Crystal record: TiNbTe (P4/nmm)

TiNbTe was modelled from TiNbSe (P4/nmm; itself a constructed crystal) by replacing Se by Te.

Method
VASP relaxed the cell in r2SCAN+D3(BJ), with PBE PAW potentials (Ti_sv, Nb_sv, Te), a 450 eV cutoff, Gaussian smearing of 0.1 eV. That geometry also served for the hybrid HSE06+D3(BJ) (VASP) and LDA (Quantum ESPRESSO). A copy was also relaxed with rev-vdW-DF2 (VASP).

Computing times, on virtual CPUs of a shared Intel Xeon server
Method | k-points | One run
r2SCAN+D3(BJ) (VASP) | 12×12×4 | not given
r2SCAN+D3(BJ) (GPAW) | 12×12×4 | 2 min on 8 CPUs
rev-vdW-DF2 (VASP) | 12×12×4 | not given
LDA (Quantum ESPRESSO) | 12×12×4 | not given
TPSS (VASP) | 12×12×4 | not given
HSE06+D3(BJ) (VASP) | 10×10×4 | not given
One run is the wall time to compute the 6-atom cell from scratch, at fixed geometry with those k-points, plus any analysis of its bands, orbitals and charges, which differs between methods. HSE06+D3(BJ) (VASP) takes its exact exchange from every second k-point along each axis.

HSE06+D3(BJ) tends to make a metal's bands too wide and its moments too large, so a GGA is often nearer to measurement. The density of states is a broadened average over interpolated bands, and can be 20% or more from the value at the Fermi level itself.

Structure
The crystal is tetragonal (P4/nmm). Its primitive cell in extended XYZ format, in Å:
6
Lattice="3.4564 0 0 0 3.4564 0 0 0 10.5224" pbc="T T T"
Ti 1.728 0 2.326
Ti 0 1.728 8.196
Te 1.728 0 6.824
Te 0 1.728 3.699
Nb 1.728 0 9.772
Nb 0 1.728 0.75

Properties
Property | r2SCAN+D3(BJ) | HSE06+D3(BJ) | rev-vdW-DF2 | LDA
Formation energy (eV/atom) | −0.519 | n/a | −0.452 | n/a
Volume per atom (Å³) | 20.95 | n/a | 21.01 | n/a
Density of states at E_F (states/eV per atom) | 0.76 | 0.53 | 0.83 | 0.84

It has no band gap in r2SCAN+D3(BJ), and the states at the Fermi level are mainly Ti d and Nb d. It has none in HSE06+D3(BJ) either.